Relaxed structures: Fm-3m BaO(100) on Cmc21 Bi2SiO5(100)

2 cells of BaO(100) on 1 of Bi2SiO5(100), with [010] along [001]; the film is strained by −0.9% and −3.7% in the plane and +1.9% along its normal. The learned potential PET-MAD placed the film on the substrate, for up to three pairs of terminations. DFT then relaxed up to 6 Å on each side of the interface, with the rest of the substrate held and the rest of the film rigid, and the same atoms of each slab alone.

The interface (14 Ba, 12 Bi, 44 O and 6 Si atoms), relaxed in r2SCAN+rVV10:
76
Lattice="5.3101 0 0 0 5.467 0 0 0 56" pbc="T T F"
O 4.332 0.545 7.226
O 1.677 4.925 7.226
Bi 2.576 0.997 8.214
Bi 5.229 4.471 8.213
O 0.497 0.622 9.65
O 3.154 4.851 9.653
O 4.14 2.574 10.556
O 1.484 2.9 10.556
Si 0.269 1.761 10.768
Si 2.924 3.71 10.768
O 0.339 1.185 12.274
O 2.995 4.289 12.272
Bi 2.676 1.211 13.287
Bi 0.021 4.256 13.287
O 4.106 0.052 14.57
O 1.451 2.681 14.582
O 4.106 2.786 14.582
O 1.451 5.415 14.57
Bi 0.021 1.523 15.864
Bi 2.676 3.944 15.864
O 3.047 1.783 16.97
O 0.392 3.684 16.97
O 1.522 0.13 18.359
Si 2.939 0.979 18.359
Si 0.284 4.488 18.359
O 4.177 5.337 18.359
O 3.047 1.783 19.749
O 0.392 3.684 19.749
Bi 0.021 1.523 20.854
Bi 2.676 3.944 20.854
O 4.106 0.052 22.149
O 1.451 2.681 22.137
O 4.106 2.786 22.137
O 1.451 5.415 22.149
Bi 2.676 1.211 23.432
Bi 0.021 4.256 23.432
O 2.993 4.453 24.445
O 0.407 0.982 24.586
Si 0.274 1.823 25.946
O 4.168 2.657 25.941
Si 2.931 3.768 25.905
O 1.502 2.933 26.019
O 3.115 4.741 27.168
O 0.343 1.011 27.348
Bi 5.262 4.582 28.204
Bi 2.631 1.298 29.053
O 1.381 5.271 29.649
O 4.115 0.008 29.676
O 2.644 1.783 31.161
Ba 0.031 1.326 31.734
Ba 2.686 4.242 31.739
O 0.01 3.862 32.168
O 0.023 1.325 34.587
Ba 0.024 4.101 34.649
Ba 2.68 1.437 34.718
O 2.678 4.292 34.698
Ba 0.024 1.406 37.471
O 2.679 1.406 37.471
O 0.024 4.14 37.471
Ba 2.679 4.14 37.471
O 0.024 1.406 40.282
Ba 2.679 1.406 40.282
Ba 0.024 4.14 40.282
O 2.679 4.14 40.282
Ba 0.024 1.406 43.093
O 2.679 1.406 43.093
O 0.024 4.14 43.093
Ba 2.679 4.14 43.093
Ba 2.679 1.409 45.916
Ba 0.024 4.143 45.916
O 0.021 1.406 45.983
O 2.676 4.139 45.983
O 2.678 1.395 48.539
O 0.023 4.128 48.539
Ba 0.024 1.404 48.709
Ba 2.679 4.138 48.709

The strained slab of Fm-3m BaO(100) alone (14 Ba and 14 O atoms), relaxed in r2SCAN+rVV10:
28
Lattice="5.3101 0 0 0 5.467 0 0 0 30.24" pbc="T T F"
Ba 0.033 1.417 6.704
Ba 2.688 4.151 6.704
O 2.689 1.403 6.864
O 0.033 4.134 6.864
O 0.033 1.416 9.391
O 2.688 4.15 9.392
Ba 2.688 1.415 9.49
Ba 0.033 4.149 9.49
Ba 0.033 1.419 12.313
O 2.688 1.419 12.313
O 0.033 4.153 12.313
Ba 2.688 4.153 12.313
O 0.033 1.419 15.124
Ba 2.688 1.419 15.124
Ba 0.033 4.153 15.124
O 2.688 4.153 15.124
Ba 0.033 1.419 17.935
O 2.688 1.419 17.935
O 0.033 4.153 17.935
Ba 2.688 4.153 17.935
O 0.03 1.419 20.825
Ba 2.688 1.422 20.758
Ba 0.033 4.156 20.758
O 2.685 4.152 20.825
O 2.687 1.407 23.381
O 0.032 4.141 23.381
Ba 0.033 1.417 23.551
Ba 2.688 4.15 23.551
